Relaxed surfaces of Zr3CN2 (P-3m1)

Miller indices refer to the conventional cell with roughly a = 3.3 Å, c = 8.0 Å. A slab's termination, or an adsorbate's site, needn't be the most stable one. Unless it was free, the lattice is the bulk crystal's, which may come from another functional.

A (10-12) slab (5 C, 10 N and 15 Zr atoms), relaxed in r2SCAN:
30
Lattice="3.2741 0 0 0 9.8236 0 0 0 24.3167" pbc="T T F"
C 0 3.29 7.486
N 0 6.612 7.543
N 0 9.754 7.528
Zr 1.637 1.663 7.602
Zr 1.637 4.908 7.645
Zr 1.637 8.185 7.655
C 1.637 1.641 9.81
N 1.637 4.937 9.846
N 1.637 8.164 9.789
Zr 0 0.027 9.883
Zr 0 3.275 9.852
Zr 0 6.532 9.861
Zr 1.637 1.636 12.146
N 0 6.516 12.146
C 0 0.001 12.158
N 0 3.31 12.171
Zr 1.637 4.913 12.158
Zr 1.637 8.19 12.17
Zr 0 9.799 14.434
N 1.637 1.663 14.528
Zr 0 3.294 14.456
N 1.637 4.889 14.471
Zr 0 6.551 14.465
C 1.637 8.185 14.506
Zr 1.637 1.641 16.661
Zr 1.637 4.918 16.672
Zr 1.637 8.163 16.714
N 0 0.073 16.789
N 0 3.214 16.773
C 0 6.536 16.83

A (10-13) slab (6 C, 12 N and 18 Zr atoms), relaxed in r2SCAN with the first 14 atoms held:
36
Lattice="3.2741 0 0 1.6371 11.692 0 0 0 26.3009" pbc="T T F"
Zr 1.637 9.849 11.02
N 3.274 11.498 11.391
Zr 3.274 1.377 11.68
N 1.637 2.949 11.969
Zr 3.274 4.598 12.34
C 1.637 6.192 12.653
Zr 3.274 7.786 12.965
N 1.637 9.435 13.336
Zr 3.274 11.007 13.625
N 3.274 0.886 13.914
Zr 1.637 2.535 14.285
C 3.274 4.129 14.598
Zr 1.637 5.723 14.91
N 3.274 7.372 15.281
N 1.637 4.228 7.693
Zr 3.274 5.503 7.893
N 1.637 7.141 8.14
Zr 3.274 8.735 8.517
C 1.637 10.349 8.722
Zr 1.637 0.171 9.195
N 3.274 1.823 9.471
Zr 1.637 3.365 9.551
N 3.274 5.006 9.988
Zr 1.637 6.687 10.423
C 3.274 8.26 10.686
Zr 1.637 8.965 15.554
N 3.274 10.525 15.849
Zr 3.274 0.488 16.19
C 1.637 2.079 16.615
Zr 3.274 3.748 16.857
N 1.637 5.369 17.182
Zr 3.274 6.945 17.392
N 1.637 8.431 17.825
Zr 3.274 10.045 17.998
C 1.637 11.647 18.497
Zr 1.637 1.419 18.729

A (10-14) slab (7 C, 14 N and 21 Zr atoms), relaxed in r2SCAN:
42
Lattice="3.2741 0 0 0 13.8918 0 0 0 25.8886" pbc="T T F"
Zr 1.637 0.932 7.579
N 1.637 7.959 7.761
C 0 2.352 8.027
Zr 0 9.177 8.133
N 1.637 10.783 8.612
Zr 1.637 3.828 8.737
Zr 0 12.269 9.109
N 0 5.367 9.222
Zr 1.637 6.873 9.51
C 1.637 0.009 9.584
N 0 8.437 10.148
Zr 0 1.511 10.236
N 1.637 3.137 10.795
Zr 1.637 10.043 10.815
C 0 11.58 11.256
Zr 0 4.651 11.388
N 1.637 6.139 11.809
Zr 1.637 13.128 11.776
N 0 0.791 12.421
Zr 0 7.717 12.413
Zr 1.637 2.317 12.944
C 1.637 9.263 12.944
N 0 3.843 13.467
Zr 0 10.808 13.476
Zr 1.637 5.398 14.112
N 1.637 12.386 14.08
Zr 0 13.874 14.5
C 0 6.946 14.633
N 1.637 1.497 15.094
Zr 1.637 8.482 15.073
Zr 0 3.123 15.653
N 0 10.089 15.741
C 1.637 4.624 16.305
Zr 1.637 11.653 16.379
N 0 13.158 16.667
Zr 0 6.256 16.78
Zr 1.637 0.806 17.151
N 1.637 7.743 17.276
Zr 0 9.348 17.755
C 0 2.281 17.862
N 1.637 10.567 18.128
Zr 1.637 3.702 18.31

A (10-13) slab (12 C, 24 N and 36 Zr atoms), relaxed in r2SCAN:
72
Lattice="6.5482 0 0 1.6371 11.692 0 0 0 26.6719" pbc="T T F"
Zr 6.539 0.347 7.597
N 1.471 1.681 7.883
N 5.071 1.69 7.864
Zr 3.272 3.205 8.222
Zr 6.55 3.33 8.275
C 1.661 4.864 8.46
C 4.884 4.86 8.484
Zr 3.268 6.394 8.915
Zr 6.553 6.427 8.953
N 4.912 8.078 9.13
N 1.632 8.006 9.212
Zr 3.301 9.561 9.499
Zr 6.51 9.579 9.484
N 1.638 11.248 9.625
N 4.912 11.11 9.809
Zr 1.671 1.121 10.072
Zr 4.877 1.121 10.078
C 3.273 2.746 10.372
C 6.548 2.77 10.418
Zr 4.9 4.341 10.776
Zr 1.645 4.351 10.774
N 3.269 5.998 11.072
N 6.553 5.994 11.091
Zr 1.639 7.581 11.433
Zr 4.908 7.558 11.422
N 3.263 9.16 11.649
N 6.555 9.153 11.628
Zr 1.64 10.808 12.008
Zr 4.906 10.787 12.082
C 4.911 0.687 12.35
C 1.635 0.683 12.356
Zr 3.27 2.273 12.637
Zr 6.55 2.277 12.667
N 1.636 3.915 13.04
N 4.915 3.922 13.022
Zr 3.282 5.495 13.348
Zr 6.54 5.512 13.324
N 1.638 7.092 13.632
N 4.907 7.084 13.65
Zr 3.272 8.73 14.004
Zr 6.552 8.734 14.035
C 1.639 10.323 14.316
C 4.911 10.32 14.322
Zr 4.916 0.22 14.59
Zr 1.634 0.198 14.664
N 6.559 1.847 15.023
N 3.267 1.854 15.043
Zr 1.635 3.426 15.239
Zr 4.914 3.448 15.25
N 3.269 5.013 15.581
N 6.553 5.009 15.6
Zr 1.629 6.655 15.898
Zr 4.922 6.665 15.896
C 3.275 8.237 16.254
C 6.55 8.261 16.3
Zr 1.603 9.886 16.6
Zr 4.945 9.886 16.594
N 6.547 11.588 16.863
N 3.273 11.45 17.047
Zr 3.312 1.428 17.188
Zr 6.522 1.446 17.173
N 4.91 2.929 17.542
N 1.643 3 17.459
Zr 3.27 4.579 17.719
Zr 6.555 4.613 17.756
C 1.613 6.143 18.211
C 4.938 6.146 18.187
Zr 3.273 7.677 18.397
Zr 6.551 7.801 18.45
N 1.804 9.326 18.788
N 4.751 9.317 18.808
Zr 3.283 10.66 19.075

A (10-15) slab (8 C, 16 N and 24 Zr atoms), relaxed in r2SCAN with the first 19 atoms held:
48
Lattice="3.2741 0 0 1.6371 16.2893 0 0 0 26.8125" pbc="T T F"
N 1.637 0.472 11.605
C 3.274 5.925 11.647
N 1.637 11.379 11.689
Zr 1.637 7.398 12.331
Zr 3.274 12.836 12.345
Zr 3.274 1.984 12.359
C 1.637 3.457 13.043
N 1.637 14.293 13.002
N 3.274 8.911 13.085
Zr 3.274 4.93 13.727
Zr 1.637 10.368 13.742
Zr 3.274 15.806 13.756
C 3.274 0.99 14.44
N 3.274 11.825 14.398
N 1.637 6.443 14.481
Zr 1.637 2.462 15.124
Zr 3.274 7.9 15.138
Zr 1.637 13.338 15.152
N 1.637 9.358 15.794
N 1.637 2.752 7.739
Zr 3.274 3.874 8.244
Zr 1.637 9.517 8.284
N 1.637 5.447 8.937
C 3.274 10.896 8.856
N 3.274 0.126 9.123
Zr 1.637 1.367 9.31
Zr 3.274 6.837 9.566
Zr 1.637 12.306 9.689
N 3.274 2.977 10.195
C 1.637 8.406 10.202
N 3.274 13.783 10.346
Zr 1.637 15.305 10.812
Zr 1.637 4.441 11.008
Zr 3.274 9.84 10.973
N 3.274 3.995 15.929
C 3.274 14.799 15.88
Zr 3.274 0.086 16.521
Zr 3.274 10.883 16.518
Zr 1.637 5.481 16.715
N 1.637 1.504 17.199
N 3.274 6.953 17.17
C 1.637 12.355 17.273
Zr 1.637 8.446 17.813
Zr 3.274 3.051 17.862
Zr 3.274 13.763 17.86
N 1.637 4.225 18.35
C 3.274 9.838 18.663
Zr 1.637 11.211 19.225
